Relaxed structures from a DFT study of an adlayer of NH2 on Ni/Si-terminated NiSi(010) (axes b < a < c)

They can include metastable forms and reference structures, such as a clean host or a free molecule. Learned potentials proposed many of the starting structures, and made any amorphous part.

A slab (H18N9Ni40Si40), relaxed in rev-vdW-DF2 with the first 32 atoms held:
107
Lattice="11.2008 0 0 -5.6004 10.3126 0 0 0 22.5" pbc="T T F"
Ni 1.742 0.04 6
Ni 7.342 0.04 6
Si -0.473 0.931 6
Si 5.128 0.931 6
Ni 1.058 2.618 6
Ni 6.659 2.618 6
Si 3.273 3.509 6
Si 8.873 3.509 6
Ni 1.742 5.196 6
Ni 7.343 5.196 6
Si -0.473 6.087 6
Si 5.128 6.087 6
Ni 1.058 7.774 6
Ni 6.659 7.774 6
Si -2.328 8.666 6
Si 3.273 8.666 6
Si 2.328 1.647 7.682
Si 7.928 1.647 7.682
Ni -1.058 2.538 7.682
Ni 4.542 2.538 7.682
Si 0.473 4.225 7.682
Si 6.073 4.225 7.682
Ni -1.742 5.117 7.682
Ni 3.858 5.117 7.682
Si -3.273 6.803 7.682
Si 2.328 6.803 7.682
Ni -1.058 7.695 7.682
Ni 4.542 7.695 7.682
Si 0.473 9.382 7.682
Si 6.073 9.382 7.682
Ni -1.742 10.273 7.682
Ni 3.858 10.273 7.682
Si 5.189 0.95 9.274
Ni 1.029 2.656 9.35
Si 3.268 3.539 9.327
Si -2.35 8.645 9.342
Ni 7.386 0.023 9.367
Ni 1.725 0.053 9.354
Si -0.489 0.937 9.37
Ni 6.686 2.643 9.374
Si 8.915 3.549 9.382
Ni 1.748 5.217 9.359
Ni 7.338 5.206 9.379
Si -0.514 6.129 9.396
Si 5.059 6.104 9.392
Ni 1.08 7.757 9.416
Ni 6.626 7.766 9.356
Si 3.327 8.645 9.411
Si 2.384 1.729 10.934
Si 0.385 9.381 10.918
Ni -1.741 10.306 10.864
Si 8.073 1.667 10.963
Ni 4.532 2.513 10.978
Si 5.977 4.241 10.965
Si 0.428 4.27 10.994
Si -3.244 6.832 10.977
Si 6.007 9.339 11
Ni -1.036 2.541 11.113
Si 2.354 6.746 11.109
Ni 3.918 10.239 11.113
Ni -1.691 5.138 11.157
Ni 3.843 5.078 11.172
Ni 4.543 7.639 11.198
Ni -1.169 7.75 11.193
Ni 1.749 0.126 12.288
Ni 7.363 0.057 12.324
Ni 6.663 2.639 12.35
Ni 7.317 5.222 12.368
Ni 1.019 7.861 12.433
Si 5.309 0.882 12.489
Ni 1.145 2.7 12.549
Ni 6.714 7.827 12.589
Si -0.317 0.959 12.718
Si 3.313 3.406 12.691
Si 8.74 3.497 12.713
Ni 1.668 5.154 12.672
Si 5.255 6.053 12.762
Si -0.45 6.207 12.784
Si 3.149 8.657 12.764
Si -2.163 9.04 12.816
N -1.141 10.253 13.912
N -3.113 8.094 14.024
N 0.989 3.909 14.079
N 3.908 2.924 14.309
H 3.854 0.635 14.388
N 10.489 0.788 14.427
N 9.136 3.343 14.437
H 0.033 4.037 14.423
N -1.123 6.138 14.432
H -2.596 7.249 14.365
H 4.893 3.165 14.461
N 4.85 5.96 14.488
N 3.542 8.544 14.481
H -0.45 9.887 14.581
H 9.593 2.431 14.662
H -1.482 5.205 14.698
H 4.395 10.223 14.68
H 4 5.467 14.761
H 4.135 7.742 14.751
H -3.499 8.638 14.801
H 1.582 3.741 14.894
H 0.119 0.909 15.01
H 8.274 3.408 14.985
H 3.365 3.219 15.125
H 5.633 5.67 15.076
H -0.44 6.442 15.133
H 2.701 8.56 15.06

A slab (H20N10Ni40Si40), relaxed in rev-vdW-DF2 with the first 32 atoms held:
110
Lattice="11.2008 0 0 -5.6004 10.3126 0 0 0 22.5" pbc="T T F"
Ni 1.742 0.04 6
Ni 7.342 0.04 6
Si -0.473 0.931 6
Si 5.128 0.931 6
Ni 1.058 2.618 6
Ni 6.659 2.618 6
Si 3.273 3.509 6
Si 8.873 3.509 6
Ni 1.742 5.196 6
Ni 7.343 5.196 6
Si -0.473 6.087 6
Si 5.128 6.087 6
Ni 1.058 7.774 6
Ni 6.659 7.774 6
Si -2.328 8.666 6
Si 3.273 8.666 6
Si 2.328 1.647 7.682
Si 7.928 1.647 7.682
Ni -1.058 2.538 7.682
Ni 4.542 2.538 7.682
Si 0.473 4.225 7.682
Si 6.073 4.225 7.682
Ni -1.742 5.117 7.682
Ni 3.858 5.117 7.682
Si -3.273 6.803 7.682
Si 2.328 6.803 7.682
Ni -1.058 7.695 7.682
Ni 4.542 7.695 7.682
Si 0.473 9.382 7.682
Si 6.073 9.382 7.682
Ni -1.742 10.273 7.682
Ni 3.858 10.273 7.682
Si 5.196 0.949 9.256
Ni 6.682 2.647 9.342
Si 3.289 3.549 9.336
Si -2.366 8.632 9.323
Ni 7.39 0.034 9.361
Ni 1.707 0.056 9.352
Si -0.497 0.952 9.373
Ni 1.035 2.664 9.355
Si 8.913 3.553 9.384
Ni 1.75 5.216 9.363
Ni 7.33 5.194 9.407
Si -0.508 6.139 9.39
Si 5.076 6.082 9.401
Ni 1.087 7.766 9.415
Ni 6.62 7.759 9.359
Si 3.329 8.643 9.408
Ni -1.767 10.297 10.803
Si 2.398 1.74 10.926
Si 0.414 9.397 10.933
Si 8.027 1.683 10.974
Ni 4.576 2.522 10.996
Si 0.419 4.274 10.994
Si -3.252 6.844 10.989
Si 5.98 9.348 10.994
Ni -1.062 2.548 11.124
Si 6.06 4.18 11.068
Si 2.376 6.739 11.101
Ni 3.882 10.252 11.109
Ni 3.881 5.072 11.172
Ni -1.694 5.166 11.151
Ni 4.545 7.64 11.199
Ni -1.163 7.764 11.179
Ni 1.734 0.137 12.263
Si 5.2 0.853 12.401
Ni 7.342 5.263 12.435
Ni 1.044 7.856 12.413
Ni 7.324 0.094 12.474
Ni 1.148 2.705 12.537
Ni 6.705 2.552 12.606
Ni 6.7 7.848 12.597
Si -0.325 0.971 12.706
Si 3.322 3.413 12.691
Si 8.802 3.579 12.72
Ni 1.684 5.154 12.658
Si 5.253 6.066 12.771
Si -0.436 6.233 12.771
Si 3.15 8.683 12.77
Si -2.214 9.024 12.776
N -1.17 10.249 13.864
N -3.126 8.106 14.034
N 7.234 1.284 14.078
N 1.033 3.918 14.075
N 3.916 2.926 14.312
H 3.833 0.616 14.37
N 10.471 0.821 14.425
H 4.918 3.124 14.425
N 9.285 3.484 14.434
H 0.083 4.066 14.427
N -1.056 6.232 14.441
H -2.593 7.277 14.385
H 8.147 1.425 14.517
N 4.811 5.962 14.487
N 3.578 8.573 14.482
H -0.472 9.845 14.504
H 9.748 2.586 14.676
H -1.36 5.292 14.749
H 3.932 5.5 14.728
H 4.131 7.742 14.748
H 4.433 10.218 14.668
H 6.564 1.053 14.814
H -3.506 8.665 14.805
H 1.63 3.718 14.878
H 0.111 0.957 14.992
H 8.451 3.579 15.021
H 3.422 3.301 15.126
H 5.565 5.626 15.088
H -0.352 6.587 15.095
H 2.75 8.644 15.077

A slab (H20N10Ni40Si40), relaxed in rev-vdW-DF2 with the first 32 atoms held:
110
Lattice="11.2008 0 0 -5.6004 10.3126 0 0 0 22.5" pbc="T T F"
Ni 1.742 0.04 6
Ni 7.342 0.04 6
Si -0.473 0.931 6
Si 5.128 0.931 6
Ni 1.058 2.618 6
Ni 6.659 2.618 6
Si 3.273 3.509 6
Si 8.873 3.509 6
Ni 1.742 5.196 6
Ni 7.343 5.196 6
Si -0.473 6.087 6
Si 5.128 6.087 6
Ni 1.058 7.774 6
Ni 6.659 7.774 6
Si -2.328 8.666 6
Si 3.273 8.666 6
Si 2.328 1.647 7.682
Si 7.928 1.647 7.682
Ni -1.058 2.538 7.682
Ni 4.542 2.538 7.682
Si 0.473 4.225 7.682
Si 6.073 4.225 7.682
Ni -1.742 5.117 7.682
Ni 3.858 5.117 7.682
Si -3.273 6.803 7.682
Si 2.328 6.803 7.682
Ni -1.058 7.695 7.682
Ni 4.542 7.695 7.682
Si 0.473 9.382 7.682
Si 6.073 9.382 7.682
Ni -1.742 10.273 7.682
Ni 3.858 10.273 7.682
Ni 1.752 0.056 9.325
Ni 7.352 0.056 9.325
Si -2.327 8.695 9.337
Si 3.273 8.695 9.337
Si 5.082 0.949 9.394
Si 10.683 0.949 9.394
Ni 1.052 2.614 9.375
Ni 6.652 2.614 9.375
Si 3.302 3.519 9.386
Si 8.902 3.519 9.386
Ni 1.755 5.195 9.375
Ni 7.355 5.195 9.375
Si -0.498 6.093 9.37
Si 5.102 6.093 9.37
Ni 1.066 7.787 9.36
Ni 6.667 7.787 9.36
Si 0.389 4.246 10.941
Si 5.989 4.246 10.941
Si 2.397 1.614 10.992
Si 7.997 1.614 10.992
Si -3.176 6.813 10.962
Si 2.424 6.812 10.962
Ni -1.064 7.699 10.951
Ni 4.537 7.7 10.951
Si 0.414 9.447 10.951
Si 6.014 9.447 10.951
Ni -1.103 2.531 11.145
Ni 4.497 2.531 11.145
Ni -1.719 5.127 11.234
Ni 3.881 5.127 11.234
Ni -1.718 10.2 11.182
Ni 3.883 10.2 11.182
Ni 1.048 7.791 12.29
Ni 6.649 7.791 12.291
Ni 1.078 2.688 12.365
Ni 6.678 2.688 12.364
Ni 1.683 0.108 12.491
Ni 7.284 0.107 12.49
Ni 1.673 5.254 12.527
Ni 7.273 5.254 12.527
Si -0.362 0.966 12.726
Si 5.239 0.966 12.726
Si 3.154 3.516 12.758
Si 8.754 3.516 12.758
Si -0.573 6.301 12.816
Si 5.027 6.301 12.816
Si -2.548 8.657 12.863
Si 3.053 8.656 12.862
N 0.305 5.271 14.036
N 5.906 5.272 14.036
N -1.628 7.37 13.996
N 3.973 7.37 13.996
H -0.211 4.416 14.324
H 5.39 4.417 14.324
N -3.088 9.738 14.259
N 2.512 9.737 14.259
N 4.941 0.85 14.527
N 10.54 0.85 14.527
N 3.641 3.428 14.476
N 9.241 3.428 14.476
H -2.319 6.868 14.576
H 3.282 6.869 14.576
H -0.996 7.874 14.635
H 4.604 7.875 14.635
H 3.147 0.123 14.673
H 8.748 0.122 14.672
H 3.786 2.466 14.811
H 9.384 2.465 14.812
H 0.626 5.774 14.869
H 6.227 5.775 14.869
H -0.398 10.225 14.853
H 5.205 10.226 14.854
H 0.018 1.484 14.967
H 5.623 1.48 14.967
H -3.733 9.356 14.955
H 1.868 9.355 14.955
H 2.935 3.874 15.07
H 8.536 3.876 15.07

A slab (H20N10Ni40Si40), relaxed in rev-vdW-DF2 with the first 32 atoms held:
110
Lattice="11.2008 0 0 -5.6004 10.3126 0 0 0 22.5" pbc="T T F"
Ni 1.742 0.04 6
Ni 7.342 0.04 6
Si -0.473 0.931 6
Si 5.128 0.931 6
Ni 1.058 2.618 6
Ni 6.659 2.618 6
Si 3.273 3.509 6
Si 8.873 3.509 6
Ni 1.742 5.196 6
Ni 7.343 5.196 6
Si -0.473 6.087 6
Si 5.128 6.087 6
Ni 1.058 7.774 6
Ni 6.659 7.774 6
Si -2.328 8.666 6
Si 3.273 8.666 6
Si 2.328 1.647 7.682
Si 7.928 1.647 7.682
Ni -1.058 2.538 7.682
Ni 4.542 2.538 7.682
Si 0.473 4.225 7.682
Si 6.073 4.225 7.682
Ni -1.742 5.117 7.682
Ni 3.858 5.117 7.682
Si -3.273 6.803 7.682
Si 2.328 6.803 7.682
Ni -1.058 7.695 7.682
Ni 4.542 7.695 7.682
Si 0.473 9.382 7.682
Si 6.073 9.382 7.682
Ni -1.742 10.273 7.682
Ni 3.858 10.273 7.682
Ni 1.727 0.037 9.345
Si 5.189 0.945 9.281
Ni 6.662 2.638 9.343
Si -2.331 8.625 9.346
Ni 7.372 0.025 9.388
Si -0.482 0.962 9.363
Ni 1.045 2.672 9.361
Si 8.886 3.531 9.36
Si 3.301 3.557 9.356
Ni 1.75 5.23 9.367
Ni 7.327 5.191 9.398
Si -0.503 6.134 9.367
Si 5.096 6.078 9.39
Ni 1.07 7.784 9.383
Ni 6.633 7.763 9.361
Si 3.329 8.655 9.398
Ni -1.729 10.273 10.828
Si 2.433 1.704 10.89
Si 7.984 1.689 10.995
Si 0.384 4.318 10.994
Si -3.24 6.848 10.981
Si 2.394 6.781 11.026
Si 5.971 9.357 10.98
Ni 4.552 2.534 11.069
Ni -1.095 2.559 11.088
Si 6.064 4.17 11.081
Ni -1.739 5.15 11.069
Si 0.503 9.321 11.064
Ni 3.872 10.279 11.081
Ni 3.901 5.072 11.155
Ni 4.54 7.635 11.19
Ni -1.115 7.745 11.23
Ni 1.746 0.129 12.244
Ni 1.088 2.693 12.31
Si 5.22 0.85 12.429
Ni 7.376 5.25 12.423
Ni 7.365 0.111 12.547
Si -0.318 0.974 12.645
Ni 1.656 5.23 12.613
Ni 1.133 7.719 12.647
Ni 6.7 7.856 12.562
Ni 6.702 2.57 12.662
Si 3.143 3.467 12.742
Si 8.83 3.562 12.72
Si 5.288 6.051 12.747
Si -0.561 6.14 12.755
Si 3.254 8.763 12.767
Si -2.221 9.009 12.793
N -1.178 10.246 13.888
N -3.161 8.1 14.044
N 7.256 1.306 14.141
N 1.786 6.493 14.086
H 3.808 0.611 14.376
N 10.64 0.89 14.401
N 3.686 2.961 14.366
N -1.843 3.452 14.406
N -1.169 6.138 14.421
H -2.694 7.229 14.38
N 3.824 8.672 14.446
N 4.896 5.919 14.483
H 2.703 6.739 14.457
H -0.491 9.851 14.546
H 8.16 1.493 14.582
H -1.3 2.6 14.642
H 4.675 3.091 14.601
H 4.19 5.222 14.734
H 4.355 7.828 14.709
H 4.659 10.275 14.686
H -1.283 5.168 14.774
H -3.552 8.652 14.813
H 0.338 1.052 14.865
H 6.594 1.051 14.878
H 1.169 6.234 14.858
H 8.554 3.522 15.036
H 5.739 5.746 15.034
H 3.078 3.245 15.138
H -0.653 6.731 15.075
H 3.066 8.83 15.115

A slab (H20N10Ni40Si40), relaxed in rev-vdW-DF2 with the first 32 atoms held:
110
Lattice="11.2008 0 0 -5.6004 10.3126 0 0 0 22.5" pbc="T T F"
Ni 1.742 0.04 6
Ni 7.342 0.04 6
Si -0.473 0.931 6
Si 5.128 0.931 6
Ni 1.058 2.618 6
Ni 6.659 2.618 6
Si 3.273 3.509 6
Si 8.873 3.509 6
Ni 1.742 5.196 6
Ni 7.343 5.196 6
Si -0.473 6.087 6
Si 5.128 6.087 6
Ni 1.058 7.774 6
Ni 6.659 7.774 6
Si -2.328 8.666 6
Si 3.273 8.666 6
Si 2.328 1.647 7.682
Si 7.928 1.647 7.682
Ni -1.058 2.538 7.682
Ni 4.542 2.538 7.682
Si 0.473 4.225 7.682
Si 6.073 4.225 7.682
Ni -1.742 5.117 7.682
Ni 3.858 5.117 7.682
Si -3.273 6.803 7.682
Si 2.328 6.803 7.682
Ni -1.058 7.695 7.682
Ni 4.542 7.695 7.682
Si 0.473 9.382 7.682
Si 6.073 9.382 7.682
Ni -1.742 10.273 7.682
Ni 3.858 10.273 7.682
Si 5.259 0.947 9.219
Ni 1.718 0.029 9.337
Si 3.235 3.568 9.308
Si -2.373 8.579 9.313
Ni 7.401 0.004 9.398
Si -0.482 0.926 9.37
Ni 1.013 2.666 9.363
Ni 6.696 2.656 9.383
Si 8.906 3.543 9.375
Ni 7.324 5.209 9.383
Ni 1.728 5.255 9.378
Si -0.52 6.132 9.393
Si 5.049 6.135 9.397
Ni 1.078 7.759 9.378
Ni 6.619 7.78 9.356
Si 3.339 8.643 9.43
Ni -1.71 10.257 10.643
Si 2.407 1.684 10.867
Ni 4.523 2.505 10.886
Si 8.061 1.646 10.978
Si 0.411 4.289 11.003
Si 5.933 4.261 10.971
Si -3.281 6.819 10.998
Si 0.404 9.297 10.977
Ni -1.04 2.535 11.104
Ni -1.728 5.112 11.138
Ni 3.814 5.155 11.136
Si -5.092 9.375 11.092
Si 2.287 6.84 11.198
Ni -1.165 7.689 11.195
Ni 4.537 7.708 11.228
Ni 3.958 10.267 11.162
Ni 6.571 2.587 12.305
Ni 7.282 0.093 12.374
Ni 1.951 0.154 12.409
Si 5.118 0.847 12.429
Ni 7.278 5.206 12.39
Ni 1.209 2.716 12.461
Si 3.399 3.43 12.633
Ni 6.748 7.833 12.648
Si -0.193 0.988 12.687
Si 8.66 3.444 12.687
Ni 1.718 5.126 12.668
Ni 1.012 7.895 12.722
Si -0.413 6.122 12.76
Si 5.226 6.099 12.766
Si -2.25 8.758 12.825
Si 3.18 8.753 12.796
N 3.842 0.051 13.46
N 1.117 3.848 14.075
N -3.081 7.949 14.2
N 3.996 3.017 14.264
H 5.021 3.038 14.317
H 3.704 0.399 14.417
N 10.696 0.829 14.415
N 9.063 3.225 14.4
H 0.172 3.958 14.45
N -1.059 5.922 14.412
N 4.75 6.018 14.483
H -2.631 7.074 14.526
N 3.7 8.669 14.482
H 9.628 2.374 14.607
H -1.548 5.015 14.56
H 3.825 5.625 14.671
N 0.504 8.382 14.703
H 4.69 10.222 14.676
H 1.711 3.471 14.815
H 4.188 7.803 14.772
H 0.577 9.403 14.77
H 8.201 3.18 14.95
H 0.339 1.026 14.958
H 3.631 3.575 15.04
H -0.439 8.098 14.99
H -3.409 8.526 14.979
H 5.448 5.56 15.072
H -0.308 5.953 15.109
H 3.025 8.975 15.183
H 1.177 7.96 15.35

A slab (H24N12Ni40Si40), relaxed in rev-vdW-DF2 with the first 32 atoms held:
116
Lattice="11.2008 0 0 -5.6004 10.3126 0 0 0 22.5" pbc="T T F"
Ni 1.742 0.04 6
Ni 7.342 0.04 6
Si -0.473 0.931 6
Si 5.128 0.931 6
Ni 1.058 2.618 6
Ni 6.659 2.618 6
Si 3.273 3.509 6
Si 8.873 3.509 6
Ni 1.742 5.196 6
Ni 7.343 5.196 6
Si -0.473 6.087 6
Si 5.128 6.087 6
Ni 1.058 7.774 6
Ni 6.659 7.774 6
Si -2.328 8.666 6
Si 3.273 8.666 6
Si 2.328 1.647 7.682
Si 7.928 1.647 7.682
Ni -1.058 2.538 7.682
Ni 4.542 2.538 7.682
Si 0.473 4.225 7.682
Si 6.073 4.225 7.682
Ni -1.742 5.117 7.682
Ni 3.858 5.117 7.682
Si -3.273 6.803 7.682
Si 2.328 6.803 7.682
Ni -1.058 7.695 7.682
Ni 4.542 7.695 7.682
Si 0.473 9.382 7.682
Si 6.073 9.382 7.682
Ni -1.742 10.273 7.682
Ni 3.858 10.273 7.682
Ni 7.308 0.042 9.345
Ni 1.772 0.06 9.346
Si -0.437 1.01 9.323
Ni 1.751 5.195 9.342
Ni 1.041 7.79 9.319
Si 3.212 8.621 9.292
Si 5.08 0.913 9.412
Ni 6.633 2.617 9.364
Ni 1.087 2.654 9.399
Si 3.295 3.489 9.384
Si 8.93 3.559 9.391
Ni 7.348 5.205 9.403
Si -0.472 6.074 9.356
Si 5.103 6.076 9.354
Ni 6.661 7.79 9.363
Si -2.289 8.713 9.364
Ni 3.851 10.239 10.806
Si 8.049 1.689 10.896
Si 5.908 4.233 10.924
Si -3.118 6.859 10.926
Si 5.944 9.452 10.921
Si 2.227 6.791 11.043
Ni 4.483 7.617 10.966
Ni -0.975 7.706 10.975
Si 2.341 1.569 11.086
Ni 4.495 2.455 11.134
Si 0.525 4.283 11.064
Ni 3.803 5.088 11.12
Si 0.518 9.41 11.103
Ni -1.072 2.594 11.182
Ni -1.652 5.175 11.204
Ni -1.708 10.174 11.272
Ni 6.649 7.794 12.227
Ni 6.694 2.693 12.299
Ni 7.193 5.321 12.383
Si 3.192 8.72 12.434
Ni 7.568 0.224 12.54
Ni 1.093 2.686 12.542
Ni 1.452 0.054 12.571
Si 5.374 0.916 12.72
Si 8.692 3.657 12.699
Ni 1.817 5.22 12.738
Ni 1.111 7.899 12.711
Si 3.203 3.378 12.751
Si -0.608 6.34 12.848
Si -2.608 8.695 12.924
Si -0.549 1.162 12.968
Si 4.638 6.534 13.017
H 5.241 8.889 13.785
N 9.061 0.737 13.905
N 5.924 5.6 13.919
N 4.41 8.269 13.91
N 3.169 5.995 14.03
N -1.68 7.4 13.995
N 0.244 5.269 14.051
H 0.041 4.27 14.151
H 5.558 4.694 14.263
N -3.106 9.817 14.308
H 8.813 1.612 14.399
N 0.253 2.067 14.396
N 5.128 0.676 14.498
N 3.759 3.267 14.454
N 8.874 3.633 14.515
H 2.654 6.758 14.49
H -2.344 6.917 14.615
H -0.948 7.906 14.568
H 3.223 0.143 14.662
H 9.258 0.063 14.655
H 4.184 2.356 14.679
H 3.475 5.299 14.722
H 6.311 6.121 14.714
N 0.855 8.238 14.7
H -0.295 9.998 14.744
H 0.952 1.54 14.924
H 7.938 3.678 14.927
H -1.772 4.39 14.925
H 0.541 5.661 14.948
H 4.074 8.305 14.888
H 5.867 1.203 14.98
H -0.399 2.549 15.029
H 1.488 8.981 15.019
H 2.937 3.348 15.067
H -3.632 9.412 15.088
H 0.963 7.495 15.405

A slab (H24N12Ni40Si40), relaxed in rev-vdW-DF2 with the first 32 atoms held:
116
Lattice="11.2008 0 0 -5.6004 10.3126 0 0 0 22.5" pbc="T T F"
Ni 1.742 0.04 6
Ni 7.342 0.04 6
Si -0.473 0.931 6
Si 5.128 0.931 6
Ni 1.058 2.618 6
Ni 6.659 2.618 6
Si 3.273 3.509 6
Si 8.873 3.509 6
Ni 1.742 5.196 6
Ni 7.343 5.196 6
Si -0.473 6.087 6
Si 5.128 6.087 6
Ni 1.058 7.774 6
Ni 6.659 7.774 6
Si -2.328 8.666 6
Si 3.273 8.666 6
Si 2.328 1.647 7.682
Si 7.928 1.647 7.682
Ni -1.058 2.538 7.682
Ni 4.542 2.538 7.682
Si 0.473 4.225 7.682
Si 6.073 4.225 7.682
Ni -1.742 5.117 7.682
Ni 3.858 5.117 7.682
Si -3.273 6.803 7.682
Si 2.328 6.803 7.682
Ni -1.058 7.695 7.682
Ni 4.542 7.695 7.682
Si 0.473 9.382 7.682
Si 6.073 9.382 7.682
Ni -1.742 10.273 7.682
Ni 3.858 10.273 7.682
Si -0.421 1.008 9.294
Ni 6.608 2.627 9.313
Ni 1.04 7.78 9.302
Si 3.222 8.638 9.313
Si -2.331 8.673 9.325
Ni 1.768 0.058 9.354
Ni 7.292 0.055 9.378
Si 5.068 0.917 9.394
Ni 1.098 2.647 9.354
Si 3.336 3.537 9.41
Si 8.954 3.571 9.401
Ni 1.757 5.198 9.415
Ni 7.333 5.186 9.414
Si -0.464 6.06 9.356
Si 5.065 6.099 9.423
Ni 6.639 7.776 9.368
Ni 9.432 0.013 10.797
Si 7.996 1.759 10.865
Si -3.158 6.827 10.941
Si 5.942 9.448 10.915
Si 2.387 1.645 11.037
Si 0.487 4.176 11.034
Si 5.982 4.185 10.984
Ni -1.022 7.662 10.95
Si 0.418 9.336 11.032
Si 2.272 6.883 11.053
Ni 4.447 7.716 11.071
Ni -1.761 10.143 11.141
Ni -1.096 2.518 11.237
Ni 4.535 2.499 11.168
Ni -1.627 5.165 11.222
Ni 3.862 5.159 11.255
Ni 6.563 7.723 12.238
Ni 7.308 0.221 12.349
Ni 1.649 0.033 12.419
Ni 7.257 5.271 12.427
Ni 6.751 2.624 12.532
Si 3.245 8.97 12.514
Ni 1.133 2.655 12.558
Ni 1.739 5.274 12.571
Si 5.125 0.898 12.687
Ni 1.199 7.939 12.746
Si -0.365 0.901 12.835
Si 3.214 3.52 12.778
Si 8.801 3.689 12.753
Si -0.514 6.343 12.842
Si -2.623 8.562 12.84
Si 4.766 6.36 13.037
N 7.585 1.389 13.907
N 6.009 5.337 13.931
N 4.324 9.775 13.853
N -1.622 7.389 13.96
N 0.403 5.328 14.069
H 8.528 1.632 14.217
H 5.612 4.429 14.237
N -3.257 9.635 14.21
N 0.136 1.921 14.281
H 0.161 4.361 14.299
H 4.995 9.114 14.269
N 4.776 0.669 14.427
N 3.728 3.448 14.512
H 3.031 7.288 14.507
H -0.9 7.963 14.497
N 9.107 3.761 14.55
H -2.258 6.928 14.625
N 3.967 6.867 14.553
H 3.736 10.145 14.61
H 7.019 1.181 14.733
H -0.593 2.513 14.716
N 0.819 8.374 14.69
H -2.551 10.249 14.653
H 6.36 5.838 14.754
H -0.41 10.099 14.775
H 3.526 2.517 14.893
H -1.751 4.667 14.877
H 0.763 5.812 14.896
H -3.914 9.228 14.878
H 5.088 1.446 15.013
H 0.734 1.472 14.981
H 3.149 4.108 15.044
H 1.441 9.145 14.961
H 8.246 3.546 15.059
H 3.988 6.162 15.294
H 1.001 7.655 15.405

A slab (H24N12Ni40Si40), relaxed in rev-vdW-DF2 with the first 32 atoms held:
116
Lattice="11.2008 0 0 -5.6004 10.3126 0 0 0 22.5" pbc="T T F"
Ni 1.742 0.04 6
Ni 7.342 0.04 6
Si -0.473 0.931 6
Si 5.128 0.931 6
Ni 1.058 2.618 6
Ni 6.659 2.618 6
Si 3.273 3.509 6
Si 8.873 3.509 6
Ni 1.742 5.196 6
Ni 7.343 5.196 6
Si -0.473 6.087 6
Si 5.128 6.087 6
Ni 1.058 7.774 6
Ni 6.659 7.774 6
Si -2.328 8.666 6
Si 3.273 8.666 6
Si 2.328 1.647 7.682
Si 7.928 1.647 7.682
Ni -1.058 2.538 7.682
Ni 4.542 2.538 7.682
Si 0.473 4.225 7.682
Si 6.073 4.225 7.682
Ni -1.742 5.117 7.682
Ni 3.858 5.117 7.682
Si -3.273 6.803 7.682
Si 2.328 6.803 7.682
Ni -1.058 7.695 7.682
Ni 4.542 7.695 7.682
Si 0.473 9.382 7.682
Si 6.073 9.382 7.682
Ni -1.742 10.273 7.682
Ni 3.858 10.273 7.682
Ni 7.31 0.041 9.344
Ni 1.773 0.058 9.346
Si -0.435 1.01 9.322
Ni 1.748 5.197 9.345
Ni 1.038 7.79 9.324
Si 3.21 8.618 9.292
Si 5.085 0.914 9.405
Ni 6.636 2.618 9.364
Ni 1.085 2.655 9.398
Si 3.292 3.489 9.381
Si 8.936 3.561 9.394
Ni 7.351 5.204 9.402
Si -0.476 6.078 9.363
Si 5.104 6.075 9.353
Ni 6.661 7.788 9.362
Si -2.287 8.709 9.365
Ni 3.849 10.242 10.799
Si 8.051 1.693 10.898
Si 5.908 4.232 10.921
Si -3.121 6.852 10.927
Si 5.939 9.45 10.917
Ni 4.476 7.612 10.965
Ni -0.979 7.712 10.998
Si 2.34 1.569 11.082
Ni 4.497 2.455 11.13
Si 0.526 4.278 11.067
Ni 3.804 5.083 11.104
Si 2.221 6.794 11.054
Si 0.523 9.409 11.102
Ni -1.071 2.594 11.185
Ni -1.643 5.181 11.216
Ni -1.706 10.18 11.255
Ni 6.634 7.788 12.216
Ni 6.699 2.7 12.303
Ni 7.186 5.318 12.385
Si 3.193 8.727 12.424
Ni 7.569 0.227 12.54
Ni 1.098 2.678 12.545
Ni 1.452 0.052 12.565
Si 5.382 0.921 12.7
Si 8.699 3.665 12.706
Ni 1.84 5.197 12.724
Ni 1.096 7.921 12.734
Si 3.212 3.362 12.754
Si -0.585 6.345 12.863
Si -2.617 8.686 12.887
Si -0.549 1.162 12.972
Si 4.631 6.547 13.032
H 5.203 8.894 13.831
N 9.059 0.742 13.908
N 5.924 5.608 13.927
N 4.371 8.273 13.917
N 3.175 5.981 14.011
N -1.78 7.31 13.999
N 0.293 5.297 14.059
H 0.09 4.306 14.217
H 5.557 4.702 14.271
N -3.08 9.799 14.29
H 8.813 1.62 14.398
N 0.257 2.066 14.4
H -2.527 6.747 14.429
N 5.149 0.642 14.485
N 3.78 3.246 14.454
N 8.892 3.647 14.519
H 2.605 6.723 14.483
H 3.25 0.127 14.639
H 9.252 0.069 14.66
H 4.196 2.333 14.681
H 3.488 5.281 14.693
H 6.299 6.13 14.728
H -1.245 7.774 14.746
N 1.214 8.034 14.721
H -0.239 9.963 14.674
H 0.953 1.536 14.93
H 7.963 3.704 14.944
H -1.732 4.388 14.929
H 0.666 5.745 14.9
H 3.978 8.291 14.873
H 5.894 1.161 14.967
H -0.391 2.552 15.031
H 2.969 3.347 15.078
H 1.574 8.935 15.051
H -3.608 9.398 15.071
H 0.514 7.758 15.423
